Relaxed structures from a DFT study of Ti(OiPr)4 adsorbed on bare Ir(111)

They can include metastable forms and reference structures, such as a clean host or a free molecule. Learned potentials proposed many of the starting structures, and made any amorphous part.

A slab (C12H28Ir100O4Ti), relaxed in r2SCAN+rVV10 with the first 50 atoms held:
145
Lattice="13.5546 0 0 -6.7773 11.7386 0 0 0 31" pbc="T T F"
Ir 0 1.565 5
Ir 2.711 1.565 5
Ir 5.422 1.565 5
Ir 8.133 1.565 5
Ir 10.844 1.565 5
Ir -1.355 3.913 5
Ir 1.355 3.913 5
Ir 4.066 3.913 5
Ir 6.777 3.913 5
Ir 9.488 3.913 5
Ir -2.711 6.261 5
Ir 0 6.261 5
Ir 2.711 6.261 5
Ir 5.422 6.261 5
Ir 8.133 6.261 5
Ir -4.066 8.608 5
Ir -1.355 8.608 5
Ir 1.355 8.608 5
Ir 4.066 8.608 5
Ir 6.777 8.608 5
Ir -5.422 10.956 5
Ir -2.711 10.956 5
Ir 0 10.956 5
Ir 2.711 10.956 5
Ir 5.422 10.956 5
Ir 1.355 0.783 7.213
Ir 4.066 0.783 7.213
Ir 6.777 0.783 7.213
Ir 9.488 0.783 7.213
Ir 12.199 0.783 7.213
Ir 0 3.13 7.213
Ir 2.711 3.13 7.213
Ir 5.422 3.13 7.213
Ir 8.133 3.13 7.213
Ir 10.844 3.13 7.213
Ir -1.355 5.478 7.213
Ir 1.355 5.478 7.213
Ir 4.066 5.478 7.213
Ir 6.777 5.478 7.213
Ir 9.488 5.478 7.213
Ir -2.711 7.826 7.213
Ir 0 7.826 7.213
Ir 2.711 7.826 7.213
Ir 5.422 7.826 7.213
Ir 8.133 7.826 7.213
Ir -4.066 10.174 7.213
Ir -1.355 10.174 7.213
Ir 1.355 10.174 7.213
Ir 4.066 10.174 7.213
Ir 6.777 10.174 7.213
Ir 2.708 0 9.386
Ir 8.134 0 9.38
Ir 10.845 0 9.385
Ir -1.355 2.349 9.386
Ir 1.355 2.346 9.38
Ir 4.066 2.347 9.389
Ir 6.778 2.349 9.39
Ir 9.489 2.347 9.384
Ir -2.705 4.703 9.403
Ir -0.003 4.714 9.417
Ir 2.708 4.696 9.387
Ir 5.42 4.697 9.39
Ir 8.133 4.697 9.388
Ir -4.048 7.036 9.42
Ir 1.346 7.045 9.406
Ir 4.067 7.045 9.386
Ir 6.777 7.046 9.381
Ir -5.421 9.39 9.386
Ir -2.708 9.381 9.404
Ir -0.013 9.379 9.418
Ir 2.71 9.391 9.386
Ir 5.422 9.394 9.385
Ir -1.355 11.737 9.388
Ir 6.774 11.737 9.384
Ir -1.355 7.044 9.453
Ir 2.741 6.261 11.55
Ir -2.724 10.98 11.549
Ir 0.002 1.556 11.565
Ir 2.71 1.569 11.563
Ir 5.424 1.575 11.564
Ir 8.133 1.562 11.564
Ir 10.845 1.559 11.565
Ir -1.345 3.872 11.559
Ir 1.363 3.882 11.551
Ir 4.075 3.906 11.563
Ir 6.77 3.909 11.565
Ir 9.473 3.889 11.552
Ir 5.427 6.26 11.564
Ir 8.106 6.264 11.556
Ir -4.105 8.616 11.557
Ir 1.388 8.637 11.56
Ir 4.071 8.612 11.566
Ir 6.772 8.611 11.565
Ir -5.427 10.956 11.565
Ir 0.021 10.981 11.556
Ir 2.717 10.962 11.566
Ir 5.423 10.955 11.561
Ir -2.757 6.229 11.658
Ir 0.051 6.235 11.666
Ir -1.354 8.67 11.663
H 2.328 5.991 13.646
H -2.528 10.668 13.606
H 9.591 4.308 13.662
O -2.852 6.018 13.822
O 0.31 6.252 13.832
O -1.501 8.91 13.826
Ti -1.339 7.072 14.148
H -1.742 3.665 14.389
C -2.129 10.045 14.449
H -0.305 11.168 14.445
C 10.064 4.904 14.48
C 1.587 6.082 14.476
H 1.348 3.951 14.555
H -4.02 9.048 14.639
H 8.231 5.98 14.732
H 1.865 8.205 14.653
C 11.093 4.016 15.139
C 1.582 4.777 15.233
C -1.081 10.866 15.155
C 1.959 7.308 15.274
C -3.325 9.616 15.267
C 8.954 5.441 15.351
H 5.243 0.031 15.569
H 10.605 3.139 15.567
H 3.001 7.229 15.59
H -3.85 10.499 15.633
H 2.567 4.595 15.669
H 8.437 4.618 15.849
H -1.919 4.543 15.926
O -1.316 7.075 15.941
H 0.837 4.796 16.033
H -0.618 10.298 15.963
H 9.348 6.123 16.105
H -3.026 8.999 16.116
H 1.333 7.411 16.159
C -1.056 6.984 17.331
H 0.241 8.728 17.341
H -0.237 6.262 17.456
H -2.595 5.497 17.716
H -1.431 9.053 17.822
C -0.615 8.331 17.884
H -3.113 7.174 17.951
C -2.282 6.476 18.073
H -0.335 8.221 18.933
H -2.056 6.396 19.138

A slab (C12H28Ir100O4Ti), relaxed in r2SCAN+rVV10 with the first 50 atoms held:
145
Lattice="13.5546 0 0 -6.7773 11.7386 0 0 0 31" pbc="T T F"
Ir 0 1.565 5
Ir 2.711 1.565 5
Ir 5.422 1.565 5
Ir 8.133 1.565 5
Ir 10.844 1.565 5
Ir -1.355 3.913 5
Ir 1.355 3.913 5
Ir 4.066 3.913 5
Ir 6.777 3.913 5
Ir 9.488 3.913 5
Ir -2.711 6.261 5
Ir 0 6.261 5
Ir 2.711 6.261 5
Ir 5.422 6.261 5
Ir 8.133 6.261 5
Ir -4.066 8.608 5
Ir -1.355 8.608 5
Ir 1.355 8.608 5
Ir 4.066 8.608 5
Ir 6.777 8.608 5
Ir -5.422 10.956 5
Ir -2.711 10.956 5
Ir 0 10.956 5
Ir 2.711 10.956 5
Ir 5.422 10.956 5
Ir 1.355 0.783 7.213
Ir 4.066 0.783 7.213
Ir 6.777 0.783 7.213
Ir 9.488 0.783 7.213
Ir 12.199 0.783 7.213
Ir 0 3.13 7.213
Ir 2.711 3.13 7.213
Ir 5.422 3.13 7.213
Ir 8.133 3.13 7.213
Ir 10.844 3.13 7.213
Ir -1.355 5.478 7.213
Ir 1.355 5.478 7.213
Ir 4.066 5.478 7.213
Ir 6.777 5.478 7.213
Ir 9.488 5.478 7.213
Ir -2.711 7.826 7.213
Ir 0 7.826 7.213
Ir 2.711 7.826 7.213
Ir 5.422 7.826 7.213
Ir 8.133 7.826 7.213
Ir -4.066 10.174 7.213
Ir -1.355 10.174 7.213
Ir 1.355 10.174 7.213
Ir 4.066 10.174 7.213
Ir 6.777 10.174 7.213
Ir -0.001 0.001 9.381
Ir 2.709 0.001 9.386
Ir 10.845 0.001 9.383
Ir -1.356 2.347 9.385
Ir 1.354 2.346 9.385
Ir 4.066 2.347 9.388
Ir 6.777 2.349 9.39
Ir 9.489 2.35 9.389
Ir -2.708 4.698 9.386
Ir 0.001 4.702 9.395
Ir 2.71 4.696 9.383
Ir 5.422 4.695 9.389
Ir 8.132 4.697 9.39
Ir -4.066 7.045 9.383
Ir -1.347 7.05 9.445
Ir 1.345 7.045 9.444
Ir 4.063 7.045 9.388
Ir 6.775 7.044 9.389
Ir -5.423 9.393 9.385
Ir -2.704 9.385 9.401
Ir 0.004 9.38 9.447
Ir 2.704 9.388 9.397
Ir 5.423 9.393 9.384
Ir -1.355 11.735 9.388
Ir 1.356 11.737 9.38
Ir -1.368 3.89 11.55
Ir 4.092 8.609 11.548
Ir -2.721 10.977 11.55
Ir 0.002 1.557 11.562
Ir 2.707 1.565 11.564
Ir 5.425 1.571 11.565
Ir 8.135 1.572 11.567
Ir 10.844 1.561 11.563
Ir 1.378 3.897 11.553
Ir 4.072 3.909 11.566
Ir 6.779 3.913 11.564
Ir 9.483 3.911 11.566
Ir -2.755 6.248 11.561
Ir 2.743 6.23 11.56
Ir 5.426 6.255 11.566
Ir 8.128 6.258 11.567
Ir -4.091 8.594 11.554
Ir 6.782 8.613 11.564
Ir -5.426 10.958 11.563
Ir 0.015 11.002 11.56
Ir 2.716 10.985 11.553
Ir 5.428 10.96 11.562
Ir -0.011 6.218 11.662
Ir -1.381 8.638 11.657
Ir 1.395 8.618 11.664
H -1.127 4.193 13.629
H 3.668 8.888 13.663
H -2.621 10.548 13.658
O -0.16 5.983 13.839
O 1.656 8.597 13.845
O -1.482 8.858 13.834
Ti 0.011 7.803 14.215
H -0.43 11.232 14.422
H 1.123 3.778 14.462
C -0.745 4.827 14.469
C 2.929 8.791 14.492
C -2.153 9.957 14.483
H 2.656 10.919 14.561
H -2.666 5.762 14.671
H 3.242 6.675 14.678
H -3.971 8.85 14.7
C 0.336 4.047 15.173
C 2.901 10.1 15.243
C -1.15 10.861 15.161
C -1.947 5.223 15.295
C 3.31 7.574 15.299
C -3.271 9.402 15.332
H -0.081 3.126 15.585
H 4.345 7.671 15.634
H -1.661 11.725 15.59
H -2.439 4.325 15.675
H 3.881 10.299 15.68
H -3.812 10.218 15.816
H 0.775 4.633 15.982
O 0.035 7.807 16.001
H 2.154 10.073 16.041
H -0.606 10.341 15.951
H -1.66 5.854 16.138
H -2.882 8.729 16.098
H 2.669 7.462 16.173
H 1.597 6.19 17.439
C 0.271 7.911 17.396
H 1.078 8.645 17.526
H -1.295 9.378 17.736
H -0.08 5.838 17.884
C 0.722 6.574 17.962
H -1.792 7.696 17.981
C -0.974 8.408 18.111
H 0.977 6.691 19.017
H -0.77 8.503 19.179

A slab (C12H28Ir100O4Ti), relaxed in r2SCAN+rVV10 with the first 50 atoms held:
145
Lattice="13.5546 0 0 -6.7773 11.7386 0 0 0 31" pbc="T T F"
Ir 0 1.565 5
Ir 2.711 1.565 5
Ir 5.422 1.565 5
Ir 8.133 1.565 5
Ir 10.844 1.565 5
Ir -1.355 3.913 5
Ir 1.355 3.913 5
Ir 4.066 3.913 5
Ir 6.777 3.913 5
Ir 9.488 3.913 5
Ir -2.711 6.261 5
Ir 0 6.261 5
Ir 2.711 6.261 5
Ir 5.422 6.261 5
Ir 8.133 6.261 5
Ir -4.066 8.608 5
Ir -1.355 8.608 5
Ir 1.355 8.608 5
Ir 4.066 8.608 5
Ir 6.777 8.608 5
Ir -5.422 10.956 5
Ir -2.711 10.956 5
Ir 0 10.956 5
Ir 2.711 10.956 5
Ir 5.422 10.956 5
Ir 1.355 0.783 7.213
Ir 4.066 0.783 7.213
Ir 6.777 0.783 7.213
Ir 9.488 0.783 7.213
Ir 12.199 0.783 7.213
Ir 0 3.13 7.213
Ir 2.711 3.13 7.213
Ir 5.422 3.13 7.213
Ir 8.133 3.13 7.213
Ir 10.844 3.13 7.213
Ir -1.355 5.478 7.213
Ir 1.355 5.478 7.213
Ir 4.066 5.478 7.213
Ir 6.777 5.478 7.213
Ir 9.488 5.478 7.213
Ir -2.711 7.826 7.213
Ir 0 7.826 7.213
Ir 2.711 7.826 7.213
Ir 5.422 7.826 7.213
Ir 8.133 7.826 7.213
Ir -4.066 10.174 7.213
Ir -1.355 10.174 7.213
Ir 1.355 10.174 7.213
Ir 4.066 10.174 7.213
Ir 6.777 10.174 7.213
Ir 0 0.001 9.389
Ir 2.71 0 9.387
Ir 5.422 0.001 9.392
Ir 8.133 0 9.392
Ir 10.844 0.001 9.391
Ir 6.779 2.348 9.391
Ir 9.488 2.347 9.391
Ir -1.353 2.35 9.388
Ir 1.352 2.36 9.407
Ir 4.064 2.35 9.39
Ir -2.707 4.695 9.388
Ir 2.701 4.695 9.417
Ir 5.423 4.696 9.382
Ir 8.133 4.697 9.389
Ir -4.067 7.045 9.388
Ir -1.351 7.037 9.402
Ir 1.347 7.035 9.423
Ir 4.067 7.043 9.382
Ir 6.778 7.046 9.387
Ir -2.713 9.392 9.387
Ir 0 9.389 9.391
Ir 2.713 9.39 9.386
Ir 5.422 9.393 9.389
Ir 8.129 9.391 9.384
Ir 0.008 4.702 9.452
Ir -0.022 1.546 11.562
Ir 2.721 1.546 11.554
Ir 5.43 1.563 11.567
Ir 8.133 1.562 11.566
Ir 10.842 1.564 11.569
Ir -1.384 3.892 11.569
Ir 1.38 3.891 11.649
Ir 4.105 3.914 11.557
Ir 6.783 3.911 11.566
Ir 9.489 3.909 11.568
Ir -2.74 6.243 11.554
Ir 2.732 6.271 11.575
Ir 5.429 6.254 11.557
Ir 8.132 6.263 11.565
Ir -4.072 8.609 11.564
Ir -1.365 8.629 11.55
Ir 1.372 8.639 11.564
Ir 4.07 8.611 11.568
Ir 6.781 8.608 11.564
Ir -5.421 10.949 11.566
Ir -2.713 10.955 11.565
Ir 0.004 10.961 11.568
Ir 2.715 10.958 11.569
Ir 5.424 10.953 11.567
Ir -0.011 6.293 11.656
H -1.369 8.137 13.647
H 2.443 1.933 13.666
O 1.614 3.801 13.789
O -0.102 6.536 13.803
H 4.099 7.871 13.841
H -2.672 6.175 14.302
H 0.147 1.7 14.444
Ti 1.389 5.574 14.438
H 5.335 5.814 14.411
C 2.083 2.621 14.47
C -0.974 7.48 14.461
H 4.065 3.411 14.704
O 2.833 6.557 14.714
C 3.957 7.411 14.843
H 0.601 8.882 14.834
C -2.136 6.74 15.073
C 0.929 1.945 15.17
C 5.184 6.588 15.168
H 6.07 7.228 15.175
C 3.284 2.962 15.324
C -0.183 8.366 15.393
H -2.836 7.448 15.523
H 2.789 9.083 15.538
H 1.268 1.016 15.633
H 3.687 2.051 15.772
H -1.786 6.041 15.835
C 3.678 8.524 15.83
H -0.844 9.119 15.827
H 4.524 9.214 15.834
H 0.5 2.596 15.933
H 3.024 3.657 16.126
O 0.828 5.164 16.084
H 5.084 6.11 16.147
H 0.271 7.79 16.203
H 3.542 8.133 16.841
C 0.977 4.965 17.477
H 2.977 5.779 17.511
H 1.313 3.927 17.615
H -1.11 4.462 17.706
H 1.71 6.94 17.93
C 2.03 5.902 18.038
H -0.726 6.159 18.047
C -0.373 5.131 18.152
H 2.191 5.697 19.098
H -0.292 4.902 19.215

A slab (C12H28Ir100O4Ti), relaxed in r2SCAN+rVV10 with the first 50 atoms held:
145
Lattice="13.5546 0 0 -6.7773 11.7386 0 0 0 31" pbc="T T F"
Ir 0 1.565 5
Ir 2.711 1.565 5
Ir 5.422 1.565 5
Ir 8.133 1.565 5
Ir 10.844 1.565 5
Ir -1.355 3.913 5
Ir 1.355 3.913 5
Ir 4.066 3.913 5
Ir 6.777 3.913 5
Ir 9.488 3.913 5
Ir -2.711 6.261 5
Ir 0 6.261 5
Ir 2.711 6.261 5
Ir 5.422 6.261 5
Ir 8.133 6.261 5
Ir -4.066 8.608 5
Ir -1.355 8.608 5
Ir 1.355 8.608 5
Ir 4.066 8.608 5
Ir 6.777 8.608 5
Ir -5.422 10.956 5
Ir -2.711 10.956 5
Ir 0 10.956 5
Ir 2.711 10.956 5
Ir 5.422 10.956 5
Ir 1.355 0.783 7.213
Ir 4.066 0.783 7.213
Ir 6.777 0.783 7.213
Ir 9.488 0.783 7.213
Ir 12.199 0.783 7.213
Ir 0 3.13 7.213
Ir 2.711 3.13 7.213
Ir 5.422 3.13 7.213
Ir 8.133 3.13 7.213
Ir 10.844 3.13 7.213
Ir -1.355 5.478 7.213
Ir 1.355 5.478 7.213
Ir 4.066 5.478 7.213
Ir 6.777 5.478 7.213
Ir 9.488 5.478 7.213
Ir -2.711 7.826 7.213
Ir 0 7.826 7.213
Ir 2.711 7.826 7.213
Ir 5.422 7.826 7.213
Ir 8.133 7.826 7.213
Ir -4.066 10.174 7.213
Ir -1.355 10.174 7.213
Ir 1.355 10.174 7.213
Ir 4.066 10.174 7.213
Ir 6.777 10.174 7.213
Ir 0 0 9.385
Ir 2.71 0 9.385
Ir 5.42 0.001 9.39
Ir 8.133 0 9.388
Ir 6.777 2.349 9.389
Ir 9.489 2.348 9.385
Ir -1.352 2.363 9.414
Ir 1.349 2.358 9.405
Ir 4.064 2.351 9.388
Ir -2.699 4.695 9.41
Ir 2.693 4.691 9.42
Ir 5.422 4.698 9.381
Ir 8.131 4.698 9.384
Ir -4.066 7.043 9.387
Ir -1.347 7.032 9.412
Ir 1.347 7.03 9.416
Ir 4.065 7.042 9.386
Ir 6.776 7.046 9.386
Ir -2.713 9.391 9.384
Ir 0.001 9.389 9.386
Ir 2.714 9.391 9.379
Ir 5.423 9.39 9.385
Ir 8.13 9.389 9.384
Ir 4.068 11.736 9.378
Ir 0 4.696 9.456
Ir 2.724 1.543 11.549
Ir 9.459 3.912 11.549
Ir 1.381 8.635 11.547
Ir -0.01 1.523 11.558
Ir 10.833 1.533 11.55
Ir 5.432 1.562 11.564
Ir 8.126 1.559 11.562
Ir 4.097 3.922 11.553
Ir 6.776 3.912 11.564
Ir -2.744 6.279 11.56
Ir 2.746 6.278 11.566
Ir 5.427 6.263 11.566
Ir 8.129 6.264 11.566
Ir -4.071 8.611 11.566
Ir -1.368 8.634 11.551
Ir 4.073 8.611 11.564
Ir 6.78 8.608 11.561
Ir -5.422 10.948 11.564
Ir 5.42 10.947 11.565
Ir -2.709 10.955 11.564
Ir 0.002 10.966 11.562
Ir 2.714 10.957 11.562
Ir -1.413 3.88 11.662
Ir 1.4 3.885 11.668
Ir 0.001 6.327 11.669
H 2.658 1.959 13.615
H -0.69 8.486 13.741
H 9.987 3.279 13.759
O 1.558 3.674 13.817
O -1.615 3.855 13.844
O -0.084 6.544 13.835
Ti 0.007 4.703 14.148
H 1.743 8.434 14.133
H 0.422 1.331 14.363
C 2.19 2.545 14.447
C -0.282 7.805 14.515
H 11.316 1.41 14.608
C 10.732 3.477 14.552
H 4.008 3.643 14.732
H 10.023 5.488 14.74
C 1.051 8.34 14.978
C 1.174 1.638 15.099
H -2.277 7.351 15.166
C 10.988 2.19 15.3
C 3.318 3.035 15.322
C 10.235 4.632 15.385
H 0.923 9.332 15.416
H 1.668 0.735 15.461
C -1.327 7.67 15.597
H 3.868 2.182 15.725
H 1.501 7.676 15.717
H 10.067 1.855 15.782
H 0.671 2.126 15.936
H 9.304 4.346 15.88
O 0.102 4.681 15.935
H 11.755 2.332 16.064
H -2.591 4.919 16.143
H -1.476 8.645 16.066
H 2.941 3.634 16.153
H -1.021 6.956 16.361
H 2.293 5.71 16.967
C 0.504 4.536 17.285
H 1.033 3.576 17.361
C 1.463 5.649 17.671
H 0.948 6.611 17.686
H -1.386 3.682 17.909
H -1.263 5.433 18.145
C -0.713 4.491 18.192
H 1.867 5.462 18.668
H -0.397 4.331 19.225

The free adsorbate (C12H28O4Ti), relaxed in r2SCAN+rVV10:
45
C12H28O4Ti
Ti 0.11 -0.029 -0.826
C 0.529 1.421 2.427
C 0.463 -0.087 2.269
C -0.624 -0.711 3.128
O 0.235 -0.431 0.92
H 1.292 1.846 1.774
H -0.432 1.866 2.159
H 0.761 1.69 3.46
H 1.433 -0.521 2.553
H -1.595 -0.285 2.866
H -0.664 -1.789 2.971
H -0.436 -0.519 4.186
C -2.141 2.663 -0.908
C -0.697 2.903 -1.318
C -0.085 4.097 -0.605
O 0.09 1.761 -1.046
H -2.543 1.788 -1.42
H -2.197 2.49 0.17
H -2.761 3.528 -1.151
H -0.658 3.078 -2.403
H 0.956 4.225 -0.902
H -0.632 5.011 -0.846
H -0.121 3.946 0.475
C -3.129 -1.729 -0.165
C -2.209 -1.91 -1.36
C -1.343 -3.154 -1.238
O -1.39 -0.767 -1.506
H -3.809 -2.577 -0.065
H -2.534 -1.649 0.748
H -3.721 -0.819 -0.274
H -2.814 -1.982 -2.274
H -0.743 -3.099 -0.326
H -0.668 -3.233 -2.091
H -1.959 -4.054 -1.193
C 2.868 -2.425 -0.525
C 2.882 -1.118 -1.3
C 3.558 0.001 -0.522
O 1.561 -0.75 -1.639
H 3.884 -2.754 -0.297
H 2.371 -3.205 -1.103
H 2.325 -2.292 0.414
H 3.42 -1.267 -2.246
H 4.606 -0.235 -0.329
H 3.507 0.937 -1.079
H 3.055 0.142 0.439

A slab (C12H28Ir100O4Ti), relaxed in rev-vdW-DF2 with the first 50 atoms held:
145
Lattice="13.6427 0 0 -6.8213 11.8149 0 0 0 31.2015" pbc="T T F"
Ir 0 1.575 5.032
Ir 2.729 1.575 5.032
Ir 5.457 1.575 5.032
Ir 8.186 1.575 5.032
Ir 10.914 1.575 5.032
Ir -1.364 3.938 5.032
Ir 1.364 3.938 5.032
Ir 4.092 3.938 5.032
Ir 6.821 3.938 5.032
Ir 9.55 3.938 5.032
Ir -2.729 6.302 5.032
Ir 0 6.302 5.032
Ir 2.729 6.302 5.032
Ir 5.457 6.302 5.032
Ir 8.186 6.302 5.032
Ir -4.092 8.664 5.032
Ir -1.364 8.664 5.032
Ir 1.364 8.664 5.032
Ir 4.092 8.664 5.032
Ir 6.821 8.664 5.032
Ir -5.457 11.027 5.032
Ir -2.729 11.027 5.032
Ir 0 11.027 5.032
Ir 2.729 11.027 5.032
Ir 5.457 11.027 5.032
Ir 1.364 0.788 7.26
Ir 4.092 0.788 7.26
Ir 6.821 0.788 7.26
Ir 9.55 0.788 7.26
Ir 12.278 0.788 7.26
Ir 0 3.15 7.26
Ir 2.729 3.15 7.26
Ir 5.457 3.15 7.26
Ir 8.186 3.15 7.26
Ir 10.914 3.15 7.26
Ir -1.364 5.514 7.26
Ir 1.364 5.514 7.26
Ir 4.092 5.514 7.26
Ir 6.821 5.514 7.26
Ir 9.55 5.514 7.26
Ir -2.729 7.877 7.26
Ir 0 7.877 7.26
Ir 2.729 7.877 7.26
Ir 5.457 7.877 7.26
Ir 8.186 7.877 7.26
Ir -4.092 10.24 7.26
Ir -1.364 10.24 7.26
Ir 1.364 10.24 7.26
Ir 4.092 10.24 7.26
Ir 6.821 10.24 7.26
Ir 2.725 0.001 9.445
Ir 5.457 -0.001 9.447
Ir 8.187 0 9.441
Ir 10.915 0 9.446
Ir 13.639 -0.001 9.445
Ir -1.364 2.364 9.446
Ir 1.363 2.362 9.441
Ir 4.092 2.363 9.449
Ir 6.822 2.364 9.45
Ir 9.551 2.362 9.444
Ir 2.726 4.726 9.446
Ir 5.455 4.727 9.45
Ir 8.185 4.728 9.448
Ir 4.094 7.091 9.445
Ir 6.821 7.092 9.442
Ir -5.457 9.451 9.446
Ir 2.728 9.453 9.446
Ir 5.456 9.455 9.445
Ir -2.724 4.735 9.464
Ir -0.003 4.746 9.478
Ir -4.074 7.082 9.48
Ir -1.364 7.091 9.513
Ir 1.354 7.09 9.466
Ir -2.725 9.443 9.464
Ir -0.014 9.44 9.479
Ir 0.001 1.567 11.64
Ir 2.727 1.58 11.639
Ir 5.458 1.585 11.639
Ir 8.185 1.573 11.639
Ir 10.915 1.57 11.64
Ir -1.355 3.899 11.634
Ir 1.371 3.909 11.626
Ir 4.1 3.932 11.638
Ir 6.813 3.936 11.64
Ir 9.534 3.914 11.625
Ir 2.758 6.301 11.623
Ir 5.461 6.301 11.639
Ir 8.158 6.306 11.631
Ir -4.131 8.673 11.632
Ir 1.395 8.692 11.636
Ir 4.096 8.668 11.64
Ir 6.816 8.667 11.64
Ir -5.463 11.028 11.64
Ir 2.734 11.033 11.641
Ir 5.457 11.027 11.637
Ir -2.743 11.053 11.622
Ir 0.02 11.053 11.63
Ir -2.773 6.271 11.733
Ir 0.048 6.277 11.742
Ir -1.364 8.724 11.738
H 9.645 4.348 13.746
H 2.328 6.01 13.75
H -2.517 10.744 13.708
O -2.861 6.049 13.928
O 0.309 6.307 13.94
O -1.525 8.958 13.931
Ti -1.352 7.116 14.267
H -1.797 3.666 14.521
H -0.264 11.204 14.525
C 10.11 4.943 14.58
C 1.589 6.121 14.588
C -2.123 10.115 14.559
H 1.315 3.982 14.686
H 1.915 8.25 14.742
H 8.278 6.053 14.79
H -4.049 9.166 14.772
C 11.114 4.034 15.261
C -1.047 10.924 15.25
C 1.568 4.816 15.359
C 8.98 5.491 15.427
C 1.988 7.352 15.376
C -3.325 9.72 15.393
H 5.341 0.035 15.658
H 10.595 3.159 15.681
H 3.037 7.252 15.696
H 2.561 4.622 15.791
H -3.825 10.627 15.765
H 8.43 4.663 15.899
H -1.988 4.549 16.067
O -1.328 7.12 16.066
H -0.584 10.355 16.068
H 0.826 4.852 16.173
H 9.359 6.161 16.211
H 1.363 7.481 16.268
H -3.036 9.096 16.25
C -1.08 7.031 17.465
H 0.239 8.771 17.474
H -0.263 6.295 17.598
H -2.632 5.541 17.846
C -0.626 8.377 18.022
H -1.44 9.114 17.965
H -3.155 7.234 18.065
C -2.32 6.53 18.201
H -0.341 8.261 19.078
H -2.103 6.457 19.277

A slab (C12H28Ir100O4Ti), relaxed in vdW-DF2 with the first 50 atoms held:
145
Lattice="14.0913 0 0 -7.0457 12.2034 0 0 0 32.2276" pbc="T T F"
Ir 0 1.627 5.198
Ir 2.818 1.627 5.198
Ir 5.637 1.627 5.198
Ir 8.455 1.627 5.198
Ir 11.273 1.627 5.198
Ir -1.409 4.068 5.198
Ir 1.409 4.068 5.198
Ir 4.227 4.068 5.198
Ir 7.045 4.068 5.198
Ir 9.864 4.068 5.198
Ir -2.818 6.509 5.198
Ir 0 6.509 5.198
Ir 2.818 6.509 5.198
Ir 5.637 6.509 5.198
Ir 8.455 6.509 5.198
Ir -4.227 8.949 5.198
Ir -1.409 8.949 5.198
Ir 1.409 8.949 5.198
Ir 4.227 8.949 5.198
Ir 7.045 8.949 5.198
Ir -5.637 11.39 5.198
Ir -2.818 11.39 5.198
Ir 0 11.39 5.198
Ir 2.818 11.39 5.198
Ir 5.637 11.39 5.198
Ir 1.409 0.814 7.499
Ir 4.227 0.814 7.499
Ir 7.045 0.814 7.499
Ir 9.864 0.814 7.499
Ir 12.682 0.814 7.499
Ir 0 3.254 7.499
Ir 2.818 3.254 7.499
Ir 5.637 3.254 7.499
Ir 8.455 3.254 7.499
Ir 11.273 3.254 7.499
Ir -1.409 5.695 7.499
Ir 1.409 5.695 7.499
Ir 4.227 5.695 7.499
Ir 7.045 5.695 7.499
Ir 9.864 5.695 7.499
Ir -2.818 8.136 7.499
Ir 0 8.136 7.499
Ir 2.818 8.136 7.499
Ir 5.637 8.136 7.499
Ir 8.455 8.136 7.499
Ir -4.227 10.577 7.499
Ir -1.409 10.577 7.499
Ir 1.409 10.577 7.499
Ir 4.227 10.577 7.499
Ir 7.045 10.577 7.499
Ir 8.453 0.003 9.748
Ir 2.812 0.004 9.753
Ir 5.634 0.003 9.753
Ir 11.27 0 9.754
Ir 14.086 0.001 9.754
Ir 1.405 2.442 9.752
Ir 4.223 2.443 9.758
Ir 7.042 2.444 9.755
Ir 9.861 2.441 9.751
Ir 12.678 2.44 9.752
Ir -2.821 4.89 9.77
Ir -0.004 4.884 9.752
Ir 2.814 4.883 9.754
Ir 5.632 4.884 9.757
Ir 8.452 4.886 9.754
Ir -4.217 7.317 9.788
Ir -1.42 7.324 9.786
Ir 1.405 7.326 9.753
Ir 4.224 7.326 9.753
Ir 7.041 7.326 9.751
Ir -2.821 9.761 9.762
Ir -0.01 9.761 9.764
Ir 2.817 9.766 9.753
Ir 5.632 9.766 9.754
Ir 8.45 9.764 9.754
Ir -0.002 1.625 12.025
Ir 2.816 1.631 12.025
Ir 5.636 1.633 12.023
Ir 8.452 1.624 12.024
Ir 11.273 1.625 12.023
Ir -1.39 4.047 12.013
Ir 9.849 4.047 12.006
Ir 1.409 4.065 12.022
Ir 4.226 4.068 12.025
Ir 7.039 4.067 12.024
Ir 0.015 6.499 12.015
Ir 2.82 6.509 12.02
Ir 5.634 6.51 12.026
Ir 8.428 6.513 12.017
Ir -4.25 8.963 12.019
Ir 1.418 8.957 12.019
Ir 4.225 8.95 12.025
Ir 7.042 8.951 12.025
Ir -5.638 11.39 12.025
Ir -2.826 11.407 12.011
Ir 0.012 11.4 12.014
Ir 2.818 11.391 12.024
Ir 5.635 11.39 12.023
Ir -2.824 6.498 12.11
Ir -1.404 8.97 12.053
H 10.095 4.652 14.312
H -2.285 11.086 14.427
O -2.786 6.305 14.535
H 2.041 6.564 14.543
O -1.678 9.174 14.823
C 10.513 5.219 15.157
H -1.869 3.891 15.3
H 8.735 6.444 15.295
C -2.035 10.501 15.326
H 0.031 11.158 15.307
O 0.185 6.78 15.379
Ti -1.503 7.432 15.43
C 1.615 6.636 15.554
H 1.932 8.78 15.663
H -4.108 9.96 15.657
H 1.452 4.485 15.759
C 11.421 4.266 15.942
C 9.348 5.818 15.948
C -0.817 11.142 15.996
C 2.188 7.884 16.234
C -3.287 10.43 16.206
H 10.836 3.41 16.289
H 8.718 5.014 16.34
C 1.894 5.326 16.297
H 3.278 7.813 16.284
H -1.047 12.172 16.28
H 2.973 5.16 16.367
H -3.597 11.443 16.479
H -2.226 4.754 16.814
H 9.705 6.424 16.784
H -0.531 10.588 16.895
H -3.101 9.861 17.119
O -1.944 7.438 17.194
H 1.478 5.358 17.309
H 1.798 7.987 17.251
H -0.681 6.391 18.444
C -1.461 7.159 18.535
H -0.039 8.805 18.506
H -3.033 5.703 18.932
C -0.852 8.434 19.132
H -1.611 9.216 19.217
C -2.625 6.613 19.374
H -3.424 7.356 19.439
H -0.453 8.229 20.128
H -2.281 6.382 20.385
